Relaxed surfaces of Mg16Sb8N23F (P1)

Miller indices refer to the conventional cell with roughly a = 8.0 Å, b = 10.2 Å, c = 8.0 Å, alpha = 89.8°, beta = 83.7°, gamma = 89.8°. A slab's termination, or an adsorbate's site, needn't be the most stable one. Unless it was free, the lattice is the bulk crystal's, which may come from another functional.

A (001) slab (2 F, 32 Mg, 46 N and 16 Sb atoms), relaxed in r2SCAN with the first 42 atoms held:
96
Lattice="8.0591 0 0 0.024 10.2055 0 0 0 29.8902" pbc="T T F"
N 0.564 1.779 11.438
N 0.496 5.033 11.46
N 0.597 8.494 11.538
Mg 4.176 0.037 11.933
Mg 4.149 3.439 11.892
Sb 4.243 6.767 11.914
N 6.089 3.345 12.738
N 6.015 0.084 12.8
N 6.003 6.82 12.754
Mg 1.823 1.724 13.199
Mg 1.618 5.088 13.207
Sb 1.642 8.545 13.184
N 2.805 6.884 13.372
N 2.757 10.119 13.447
N 2.84 3.462 13.518
Sb 6.467 1.648 13.934
Mg 6.423 5.134 13.901
Mg 6.377 8.539 13.853
N 0.26 5.174 14.802
N 0.333 8.459 14.757
F 1.084 1.732 15.088
Sb 3.865 3.468 15.189
Mg 3.917 6.808 15.246
Mg 3.863 10.168 15.215
N 4.929 1.773 15.367
N 4.996 5.045 15.422
N 5.085 8.505 15.497
Mg 0.661 3.486 15.923
Sb 0.636 6.77 15.877
Mg 0.719 10.189 15.967
N 2.407 6.822 16.702
N 2.592 3.392 16.798
N 2.532 0.043 16.858
Sb 6.122 8.574 17.145
Mg 6.08 1.717 17.233
Mg 6.102 5.064 17.171
N 7.275 6.895 17.339
N 7.332 3.374 17.447
N 7.247 10.175 17.365
Sb 2.863 1.677 17.872
Mg 2.848 5.177 17.905
Mg 2.823 8.494 17.864
F 7.452 1.735 7.079
Sb 2.875 3.455 7.147
Mg 3.168 6.749 7.547
N 4.112 8.493 7.628
Mg 3.106 10.194 7.579
N 3.999 4.98 7.656
Sb 7.736 6.689 7.849
N 3.647 1.823 8.018
Mg 7.673 3.342 8.056
Mg 7.708 0.22 8.174
N 1.439 6.837 8.695
N 1.475 3.437 8.806
N 1.485 0.025 8.879
Sb 5.218 8.525 9.223
Mg 5.162 5.025 9.291
Mg 5.137 1.74 9.398
N 6.4 6.869 9.426
N 6.28 10.152 9.5
N 6.38 3.384 9.58
Sb 2.075 1.735 9.761
Mg 1.931 5.137 9.935
Mg 1.884 8.501 9.922
N 3.806 5.199 10.848
N 3.899 8.427 10.791
N 3.664 1.716 10.916
Sb 7.468 3.421 11.241
Mg 7.488 6.795 11.285
Mg 7.461 10.195 11.272
N 4.633 1.671 18.661
N 4.815 8.416 18.674
N 4.705 5.197 18.825
Mg 0.363 6.888 19.113
Mg 0.223 0.148 19.169
Sb 0.288 3.377 19.168
N 1.512 1.806 19.382
Mg 5.215 3.391 19.611
N 1.278 8.606 19.625
N 1.337 5.02 19.661
Mg 5.037 10.171 19.828
Sb 5.071 6.83 19.908
N 6.902 6.931 20.644
N 7.05 3.453 20.678
N 6.797 0.402 20.755
Mg 3.18 4.78 20.878
Mg 2.941 1.601 20.997
Mg 7.75 5.246 21.237
N 3.553 6.767 21.167
Mg 7.55 8.765 21.182
N 3.577 9.966 21.208
N 4.265 3.047 21.394
Sb 2.379 8.45 21.397
Sb 6.137 2.007 21.927
N 0.499 5.233 23.377
N 0.816 5.184 24.422

A (100) slab (2 F, 32 Mg, 46 N and 16 Sb atoms), relaxed in r2SCAN with the first 41 atoms held:
96
Lattice="7.9769 0 0 -0.0154 10.2055 0 0 0 29.9631" pbc="T T F"
Mg 3.835 0.027 12.044
Mg 3.868 3.388 12.102
Sb 3.801 6.727 12.065
N 7.405 8.466 12.422
N 7.442 4.993 12.536
N 7.413 1.752 12.607
Mg 0.555 6.75 12.711
Mg 0.594 10.153 12.741
Sb 0.592 3.422 12.794
N 4.093 8.42 13.107
N 4.248 1.688 13.231
N 4.159 5.148 13.16
Mg 6.074 8.476 14.044
Sb 6.001 1.62 14.081
Mg 6.02 5.13 14.066
N 1.621 3.367 14.451
N 1.61 6.842 14.546
N 1.659 10.103 14.473
Mg 2.757 1.649 14.697
Mg 2.805 5.053 14.745
Sb 2.839 8.54 14.793
N 6.345 0.016 15.17
N 6.319 3.296 15.209
N 6.428 6.817 15.262
Mg 0.294 0.005 16.031
Mg 0.326 3.38 16.087
Sb 0.258 6.74 16.05
N 3.91 5.011 16.53
N 3.877 1.726 16.6
Sb 5.022 3.415 16.782
Mg 5.067 6.699 16.809
Mg 5.11 10.202 16.846
N 0.615 5.146 17.134
N 0.707 1.685 17.218
N 0.596 8.4 17.212
F 4.281 8.452 17.326
Sb 2.459 1.634 18.075
Mg 2.475 5.092 18.057
Mg 2.485 8.455 18.269
N 6.038 3.361 18.451
N 6.198 10.14 18.573
N 4.28 6.937 5.54
N 4.34 6.969 6.634
N 5.647 2.31 7.608
Sb 7.665 6.756 7.925
Mg 7.189 3.358 8.367
Mg 6.515 0.597 8.465
N 3.134 4.815 8.531
N 2.914 1.647 8.688
Sb 4.22 3.176 8.669
F 2.98 8.33 8.769
Mg 3.9 6.569 8.916
N 7.686 5.202 9.123
N 7.578 8.448 9.124
Mg 3.593 10.094 9.263
N 7.755 1.773 9.456
Mg 1.664 4.974 9.976
Sb 1.565 1.671 10.104
Mg 1.425 8.399 10.213
N 5.313 10.135 10.327
N 5.13 3.411 10.472
N 5.187 6.854 10.547
Sb 6.356 8.491 10.738
Mg 6.334 5.038 10.77
Mg 6.259 1.797 10.884
N 2.042 10.169 11.015
N 2.057 6.699 11.133
N 1.899 3.286 11.268
N 6.081 6.797 18.724
Mg 7.245 1.683 18.75
Mg 7.242 5.049 18.765
Sb 7.198 8.473 18.793
N 2.886 0.057 19.117
N 2.785 3.303 19.17
N 2.948 6.715 19.175
Mg 4.731 0.021 20.086
Mg 4.733 3.345 20.07
Sb 4.559 6.781 20.325
N 0.356 8.483 20.421
N 0.408 4.987 20.545
N 0.378 1.722 20.554
Mg 1.5 6.779 20.703
Mg 1.558 10.144 20.723
Sb 1.515 3.367 20.787
N 5.184 1.701 21.233
N 5.108 5.057 21.181
N 5.159 8.498 21.229
Mg 6.896 4.62 21.805
Mg 6.993 8.971 21.83
N 3.004 6.886 22.074
Sb 6.962 1.675 22.195
N 2.558 3.34 22.416
N 2.678 10.049 22.378
Mg 3.544 1.611 22.466
Mg 3.542 5.042 22.499
Sb 3.794 8.533 22.923

A (10-1) slab (2 F, 32 Mg, 46 N and 16 Sb atoms), relaxed in r2SCAN with the first 48 atoms held:
96
Lattice="10.2055 0 0 -0.031 11.9487 0 0 0 23.3042" pbc="T T F"
N 1.768 0.998 10.121
N 3.348 3.898 10.129
N 6.869 4.018 10.091
N 10.149 4.029 10.135
N 6.847 9.995 10.089
N 8.483 0.918 10.184
N 5.023 1.04 10.189
N 8.474 6.883 10.169
N 5.014 6.993 10.166
N 1.742 7.074 10.164
N 3.426 9.866 10.17
N 10.082 9.988 10.182
Mg 1.686 10.836 10.603
Mg 5.035 5.005 10.741
Sb 8.545 5.013 10.714
Sb 3.434 7.991 10.74
Sb 8.506 10.993 10.723
Sb 3.428 2.029 10.755
Mg 6.788 1.958 10.77
Mg 10.163 2.022 10.786
Mg 1.688 4.975 10.797
Mg 6.774 7.92 10.753
Mg 10.134 7.987 10.771
Mg 5.048 10.989 10.751
F 1.691 10.135 12.507
N 3.328 2.034 12.778
N 5.173 4.975 12.83
N 8.415 4.953 12.754
N 3.355 7.875 12.789
N 6.785 8.084 12.845
N 5.132 10.948 12.845
N 8.416 10.929 12.768
N 0.067 2.042 12.868
N 6.803 2.093 12.852
N 1.701 5.075 12.893
N 0.006 7.875 12.868
Sb 1.632 0.954 13.42
Mg 5.119 1.015 13.429
Mg 8.523 1.088 13.429
Mg 0.016 3.994 13.44
Mg 3.418 4.047 13.432
Sb 6.746 3.968 13.392
Sb 1.64 6.957 13.41
Mg 5.14 6.953 13.449
Mg 8.457 7.004 13.44
Mg 10.148 9.84 13.42
Mg 3.445 9.901 13.416
Sb 6.729 9.956 13.403
N 3.375 7.933 7.538
N 3.345 1.97 7.632
N 8.481 4.971 7.646
N -0.006 7.941 7.603
N 0.082 1.973 7.716
N 6.811 2.082 7.743
F 1.704 4.996 7.743
N 5.134 4.967 7.725
N 5.148 10.959 7.709
N 8.445 10.964 7.651
N 6.79 8.053 7.75
N 1.692 10.979 7.842
Sb 1.719 0.974 8.043
Mg 5.106 1.015 8.01
Mg 8.519 1.016 8.007
Mg 3.433 3.936 8.039
Mg 10.177 3.948 8.044
Sb 6.813 4.012 8.026
Mg 5.095 6.975 8.015
Mg 8.483 6.971 8.01
Mg 3.436 9.95 7.999
Sb 6.801 9.984 8.023
Mg 10.152 9.961 7.999
Sb 1.69 7.293 8.093
N 6.847 4.046 15.435
N 1.738 7.039 15.448
N 6.831 10.031 15.439
N 8.5 0.904 15.533
N 1.759 1.114 15.525
N 4.991 1.082 15.545
N 3.398 3.914 15.548
N 10.073 4.082 15.548
N 3.33 9.889 15.487
N 10.103 10.052 15.489
N 8.461 6.884 15.552
N 4.967 7.07 15.552
Mg 6.797 1.97 15.724
Mg 10.132 2.076 15.75
Mg 1.673 4.96 15.71
Mg 10.122 8.019 15.729
Mg 5 11.017 15.704
Mg 5.047 5.057 15.753
Mg 6.766 7.956 15.757
Mg 1.661 10.981 15.827
Sb 3.423 2.07 16.367
Sb 8.491 5.029 16.39
Sb 3.376 8.033 16.374
Sb 8.505 11.002 16.36

A (111) slab (2 F, 32 Mg, 46 N and 16 Sb atoms), relaxed in r2SCAN with the first 32 atoms held:
96
Lattice="10.6952 0 0 5.2926 11.8121 0 0 0 23.7038" pbc="T T F"
N 3.372 0.908 10.57
N 8.712 0.902 10.585
N 6.017 4.727 10.571
N 11.411 4.779 10.583
N 8.644 6.812 10.594
N 5.983 10.657 10.569
N 11.353 10.653 10.591
Mg 5.465 0.825 10.686
Mg 10.795 0.83 10.675
Mg 8.107 4.809 10.68
Mg 10.741 6.76 10.655
Mg 8.07 10.726 10.719
Mg 13.438 10.713 10.668
Mg 2.78 4.694 10.761
Mg 5.588 6.715 10.757
F 3.691 6.357 11.382
Mg 8.147 1.874 12.328
Mg 5.448 3.758 12.328
Mg 10.781 3.774 12.327
Mg 5.441 9.693 12.327
Mg 10.798 9.663 12.321
Mg 2.788 1.802 12.353
N 6.061 1.77 12.435
N 11.393 1.769 12.424
N 8.699 3.869 12.384
N 11.421 7.651 12.417
Mg 8.117 7.771 12.355
N 14.042 9.734 12.424
N 8.71 9.757 12.436
N 3.353 3.758 12.483
N 6.033 7.727 12.47
Mg 13.482 7.747 12.48
Mg 5.376 0.789 7.344
Mg 10.739 0.759 7.344
N 3.379 0.938 7.279
N 8.738 0.925 7.27
N 6.027 4.798 7.279
N 11.376 4.798 7.28
Mg 10.689 6.691 7.311
N 8.68 6.816 7.284
N 3.316 6.871 7.262
N 6.041 10.696 7.284
N 11.325 10.723 7.281
Mg 13.329 10.85 7.315
Mg 8.03 4.928 7.351
Mg 2.68 4.976 7.358
Mg 5.313 6.685 7.352
Mg 8.03 10.845 7.364
Sb 2.808 1.803 8.915
Sb 8.173 1.789 8.914
N 6.125 1.942 8.924
N 11.462 1.953 8.929
N 8.791 3.741 8.924
N 3.432 3.76 8.943
Sb 5.482 3.876 8.892
Sb 10.833 3.897 8.906
Sb 8.126 7.715 8.913
N 11.362 7.874 8.862
N 8.732 9.662 8.946
N 14.089 9.701 8.854
Sb 5.424 9.795 8.889
Sb 10.783 9.799 8.903
Sb 13.457 7.703 8.966
N 6.064 7.837 8.958
N 3.531 0.736 14.118
N 8.842 0.765 14.134
Sb 5.573 0.908 14.114
Sb 10.892 0.869 14.082
Sb 8.192 4.627 14.141
Sb 2.807 4.682 14.136
N 6.106 4.866 14.064
N 8.793 6.64 14.077
Sb 5.495 6.793 14.12
Sb 10.824 6.778 14.097
Sb 8.174 10.614 14.115
Sb 13.515 10.618 14.109
N 6.126 10.748 14.089
N 11.476 10.772 14.12
N 11.436 4.815 14.18
N 3.439 6.631 14.202
Mg 5.356 3.692 15.62
Mg 8.071 7.838 15.638
N 0.805 1.72 15.698
Mg 2.779 1.884 15.668
N 6.176 1.865 15.716
N 6.079 7.68 15.75
N 11.388 7.685 15.726
Mg 13.389 7.829 15.722
Mg 5.398 9.564 15.665
Mg 10.726 9.572 15.665
N 8.732 9.726 15.747
N 14.089 9.713 15.73
Mg 8.176 1.869 15.805
Mg 10.858 3.583 15.825
N 3.365 3.793 15.776
F 9.255 3.098 16.812
